Relaxed surfaces of Ta2Te2Se (C2/m)

Miller indices refer to the conventional cell with roughly a = 15.2 Å, b = 3.5 Å, c = 12.3 Å, beta = 124.2°. A slab's termination, or an adsorbate's site, needn't be the most stable one. Unless it was free, the lattice is the bulk crystal's, which may come from another functional.

A (20-1) slab (4 Se, 8 Ta and 8 Te atoms), relaxed in r2SCAN+rVV10:
20
Lattice="3.4751 0 0 1.7375 10.2356 0 0 0 26.2721" pbc="T T F"
Se 3.475 7.667 7.452
Te 3.475 0.663 7.918
Te 1.738 4.102 7.996
Ta 1.738 6.756 9.128
Ta 3.475 9.23 9.516
Ta 1.738 1.984 9.797
Ta 3.475 4.474 10.147
Te 3.475 7.098 11.289
Te 3.475 0.324 11.379
Se 1.738 3.579 11.829
Se 1.738 8.131 14.443
Te 1.738 1.15 14.893
Te 3.475 4.611 14.983
Ta 3.475 7.235 16.125
Ta 1.738 9.726 16.475
Ta 3.475 2.48 16.756
Ta 1.738 4.953 17.144
Te 1.738 7.608 18.276
Te 1.738 0.811 18.354
Se 3.475 4.042 18.82
